Relaxed surfaces of Sn7Te2Sb2 (R-3m)

Miller indices refer to the conventional cell with roughly a = 4.4 Å, c = 178.5 Å. A slab's termination, or an adsorbate's site, needn't be the most stable one. Unless it was free, the lattice is the bulk crystal's, which may come from another functional.

A (0001) slab (6 Sb, 21 Sn and 6 Te atoms), relaxed in PBEsol with the first 27 atoms held:
33
Lattice="4.4183 0 0 -2.2092 3.8264 0 0 0 71.2866" pbc="T T F"
Te 0 0 12.28
Sn 0 2.551 14.088
Te 2.209 1.275 15.896
Sn 0 0 17.73
Sb 0 2.551 19.483
Sn 2.209 1.275 21.036
Sn 0 0 23.007
Sb 0 2.551 24.52
Sn 2.209 1.275 26.354
Te 0 0 28.096
Sn 0 2.551 30.006
Te 2.209 1.275 31.727
Sn 0 0 33.67
Sb 0 2.551 35.338
Sn 2.209 1.275 36.98
Sn 0 0 38.917
Sn 0 2.551 40.206
Sn 0 2.551 43.023
Sn 2.209 1.275 44.131
Sn 2.209 1.275 46.947
Sn 0 0 48.236
Sn 0 2.551 50.174
Sb 2.209 1.275 51.816
Sn 0 0 53.484
Te 0 2.551 55.426
Sn 2.209 1.275 57.148
Te 0 0 59.058
Sn 0 0 7.152
Sb 0 2.551 8.668
Sn 2.209 1.275 10.491
Sn 0 2.551 60.805
Sb 2.209 1.275 62.676
Sn 0 0 64.177

A (0001) slab (12 Sb, 42 Sn and 12 Te atoms), relaxed in PBEsol:
66
Lattice="4.4183 0 0 0 7.6528 0 0 0 73.2571" pbc="T T F"
Sn 0 0.081 7.502
Te 0 2.622 8.926
Te 2.209 6.408 8.955
Sn 2.209 1.423 10.627
Sn 0 5.071 10.972
Sb 0 0.063 12.483
Sb 2.209 3.831 12.617
Sn 2.209 6.486 14.035
Sn 0 2.498 14.164
Sn 0 5.158 16.021
Sn 2.209 1.277 16.114
Sb 2.209 3.873 17.538
Sb 0 0.004 17.61
Sn 0 2.596 19.402
Sn 2.209 6.38 19.429
Te 2.209 1.307 21.138
Te 0 5.118 21.167
Sn 0 0.032 23.062
Sn 2.209 3.838 23.071
Te 0 2.57 24.786
Te 2.209 6.402 24.775
Sn 2.209 1.288 26.734
Sn 0 5.128 26.733
Sb 0 0.019 28.392
Sb 2.209 3.844 28.385
Sn 0 2.575 30.039
Sn 2.209 6.39 30.039
Sn 2.209 1.286 31.964
Sn 0 5.113 31.971
Sn 0 0.014 33.259
Sn 2.209 3.836 33.261
Sn 0 0.001 36.077
Sn 2.209 3.827 36.079
Sn 0 2.55 37.18
Sn 2.209 6.376 37.178
Sn 0 2.537 39.998
Sn 2.209 6.368 39.996
Sn 2.209 1.265 41.293
Sn 0 5.09 41.287
Sn 2.209 3.814 43.218
Sn 0 7.628 43.218
Sb 0 2.531 44.865
Sb 2.209 6.36 44.872
Sn 2.209 1.263 46.523
Sn 0 5.076 46.524
Te 2.209 3.802 48.482
Te 0 7.633 48.471
Sn 0 2.519 50.195
Sn 2.209 6.366 50.186
Te 2.209 1.244 52.12
Te 0 5.085 52.09
Sn 2.209 3.824 53.828
Sn 0 7.608 53.855
Sb 0 2.547 55.647
Sb 2.209 6.331 55.719
Sn 2.209 1.274 57.143
Sn 0 5.045 57.236
Sn 0 0.053 59.093
Sn 2.209 3.718 59.222
Sb 2.209 6.373 60.64
Sb 0 2.488 60.775
Sn 0 5.133 62.285
Sn 2.209 1.128 62.63
Te 2.209 3.796 64.302
Te 0 7.582 64.331
Sn 0 2.47 65.755

A (1 0 -1 34) slab (24 Sb, 84 Sn and 24 Te atoms), relaxed in PBEsol with the first 35 atoms held:
132
Lattice="4.4183 0 0 0 73.2043 0 0 0 26.8488" pbc="T T F"
Sn 0 5.178 11.875
Sn 2.209 6.825 12.246
Sn 2.209 1.114 13.279
Sn 0 67.824 13.305
Sb 2.209 69.923 13.345
Sn 0 63.361 13.421
Te 2.209 65.504 13.429
Sn 0 72.002 13.4
Sn 0 2.908 13.543
Sn 2.209 48.182 13.5
Sb 0 50.35 13.489
Sn 0 54.7 13.456
Sn 0 58.908 13.529
Te 2.209 61.067 13.525
Sb 2.209 30.799 13.616
Sn 2.209 35.117 13.608
Te 0 41.525 13.646
Sn 2.209 43.737 13.602
Te 0 45.949 13.558
Sn 2.209 52.357 13.596
Sb 2.209 56.675 13.588
Sn 0 11.361 13.661
Te 2.209 26.407 13.679
Sn 0 28.566 13.675
Sn 0 32.774 13.747
Sb 0 37.124 13.715
Sn 2.209 39.292 13.704
Sn 0 15.472 13.804
Te 2.209 21.97 13.775
Sn 0 24.113 13.783
Sn 2.209 13.155 13.924
Sb 2.209 17.551 13.859
Sn 0 19.65 13.898
Sn 2.209 7.444 14.958
Sn 0 9.092 15.329
Sb 2.209 65.496 6.924
Sb 0 45.882 7.041
Te 2.209 61.052 7.149
Sb 2.209 26.272 7.189
Sb 2.209 52.181 7.225
Te 0 41.449 7.282
Te 2.209 56.561 7.321
Sn 0 63.373 7.344
Sn 0 67.431 7.306
Sn 2.209 8.705 7.421
Te 2.209 21.84 7.434
Sb 0 32.583 7.368
Sn 0 58.93 7.381
Sb 2.209 13.02 7.498
Te 0 36.963 7.465
Sn 2.209 39.313 7.528
Sn 2.209 43.787 7.454
Sn 2.209 47.893 7.453
Sn 0 54.487 7.504
Sn 0 24.116 7.609
Sn 0 28.252 7.616
Sn 2.209 34.871 7.648
Sn 0 50.3 7.599
Te 2.209 17.357 7.651
Sn 0 19.644 7.698
Sn 2.209 30.692 7.756
Sn 0 11.071 7.931
Sn 0 15.204 7.858
Sn 2.209 2.774 8.164
Sn 0 7.051 8.382
Sn 0 4.307 9.202
Sn 2.209 65.72 9.905
Sn 0 45.894 10.007
Sn 2.209 26.249 10.15
Sn 2.209 52.415 10.146
Sn 2.209 61.171 10.167
Sb 0 67.824 10.227
Sn 2.209 0.854 10.32
Sn 2.209 8.913 10.347
Sn 0 32.766 10.286
Sn 0 41.452 10.283
Sn 2.209 56.634 10.336
Te 0 58.879 10.306
Te 0 63.37 10.263
Sn 2.209 69.957 10.35
Sn 2.209 13.097 10.419
Sn 2.209 21.816 10.438
Te 2.209 43.701 10.395
Sb 2.209 48.071 10.398
Sn 0 72.212 10.412
Te 0 24.105 10.545
Sn 0 36.952 10.469
Te 2.209 39.249 10.462
Sn 0 50.028 10.544
Sb 0 54.41 10.455
Te 0 19.658 10.626
Sb 0 28.449 10.568
Sb 2.209 34.784 10.603
Sn 2.209 17.313 10.659
Sn 2.209 30.386 10.694
Sb 0 15.178 10.802
Sn 0 10.745 10.881
Sn 2.209 0.96 16.222
Sn 2.209 65.512 16.342
Sn 2.209 69.913 16.271
Sn 0 3.294 16.382
Sn 0 50.287 16.449
Sn 0 54.498 16.381
Sn 2.209 61.08 16.44
Te 0 67.795 16.418
Sb 0 72.172 16.363
Sn 2.209 34.914 16.534
Sn 0 45.861 16.478
Te 2.209 48.212 16.535
Sb 2.209 52.577 16.524
Sn 2.209 56.939 16.495
Te 0 63.327 16.498
Sn 2.209 26.237 16.605
Sn 2.209 30.685 16.574
Sn 0 37.323 16.627
Sn 0 41.423 16.565
Te 2.209 43.747 16.646
Sb 0 58.916 16.559
Sn 0 15.205 16.738
Sn 2.209 21.732 16.697
Te 0 28.642 16.708
Sb 0 33.007 16.679
Sb 2.209 39.33 16.732
Sn 2.209 5.23 16.788
Sn 2.209 13.327 16.841
Sn 2.209 17.561 16.761
Te 0 24.152 16.8
Sb 0 19.686 16.906
Sn 0 10.26 17.907
Sn 0 7.512 18.711
Sn 2.209 11.628 19.154
Sn 2.209 5.948 19.573

A (1 0 -1 10) slab (18 Sb, 63 Sn and 18 Te atoms), relaxed in PBEsol with the first 37 atoms held:
99
Lattice="4.4183 0 0 0 60.3405 0 0 0 25.4255" pbc="T T F"
Sn 0 43.165 10.652
Sn 0 6.252 10.806
Sn 2.209 36.079 10.88
Sn 2.209 59.532 11.028
Sn 2.209 22.644 11.176
Sn 0 52.471 11.25
Sn 0 15.558 11.403
Te 2.209 45.301 11.495
Sn 2.209 8.448 11.636
Sb 0 37.954 11.779
Te 0 1.228 11.892
Sn 0 24.807 12.013
Sb 2.209 54.259 12.168
Te 2.209 17.51 12.286
Sn 2.209 29.09 12.391
Sn 0 47.273 12.374
Sb 0 10.196 12.563
Sn 2.209 39.854 12.674
Sn 2.209 3.29 12.751
Sn 0 33.195 12.809
Sn 2.209 26.337 12.987
Sn 0 56.242 13.044
Sn 0 19.678 13.122
Sb 2.209 49.335 13.233
Sn 2.209 12.258 13.422
Sn 0 30.442 13.404
Te 0 42.022 13.51
Sb 0 5.272 13.627
Sn 2.209 34.724 13.783
Te 2.209 58.304 13.903
Sb 2.209 21.578 14.016
Sn 0 51.084 14.16
Te 0 14.23 14.3
Sn 2.209 43.974 14.392
Sn 2.209 7.061 14.546
Sn 0 36.888 14.62
Sn 0 0 14.768
Sn 0 35.376 7.462
Sn 0 58.887 7.468
Sn 0 22.553 7.688
Sn 2.209 14.756 7.829
Sn 0 28.487 7.834
Te 0 44.198 7.872
Sn 2.209 51.558 7.939
Te 2.209 0.398 8.113
Sn 0 7.456 8.085
Sb 2.209 37.158 8.169
Te 0 16.632 8.449
Sb 0 53.389 8.472
Sn 2.209 46.027 8.596
Sn 2.209 24.242 8.714
Sb 2.209 9.258 8.827
Sn 0 39.187 9.088
Sn 0 2.63 9.312
Sn 0 26.049 9.371
Sn 2.209 55.379 9.405
Sb 0 48.306 9.542
Sb 2.209 4.619 9.646
Sn 2.209 18.795 9.622
Sn 2.209 29.179 9.552
Sn 0 11.277 9.769
Sn 2.209 32.007 9.834
Sn 0 33.768 9.945
Te 2.209 41.181 9.85
Sb 0 20.848 10.071
Te 0 57.503 10.076
Te 2.209 13.419 10.429
Sn 2.209 49.945 10.373
Sn 0 23.412 15.011
Sn 2.209 53.607 15.039
Te 0 46.061 15.347
Sn 0 9.543 15.428
Sn 2.209 16.533 15.365
Te 2.209 2.037 15.541
Sn 0 27.254 15.599
Sb 2.209 38.636 15.645
Te 0 18.51 15.891
Sn 2.209 25.437 15.873
Sb 0 55.253 15.876
Sn 2.209 48.17 15.983
Sn 0 40.589 16.092
Sb 2.209 11.194 16.219
Sn 0 30.046 16.19
Sn 0 3.992 16.304
Sn 2.209 33.25 16.379
Sn 0 34.986 16.839
Sn 2.209 57.524 16.796
Sn 2.209 20.978 16.878
Sb 0 50.177 16.939
Sn 0 13.487 17.158
Sb 2.209 6.03 17.269
Te 2.209 42.813 17.295
Sn 2.209 52.001 17.478
Te 0 59.353 17.549
Sn 0 7.849 17.805
Sb 0 22.598 17.784
Sn 2.209 30.807 17.872
Sn 0 44.666 17.949
Te 2.209 15.293 17.997
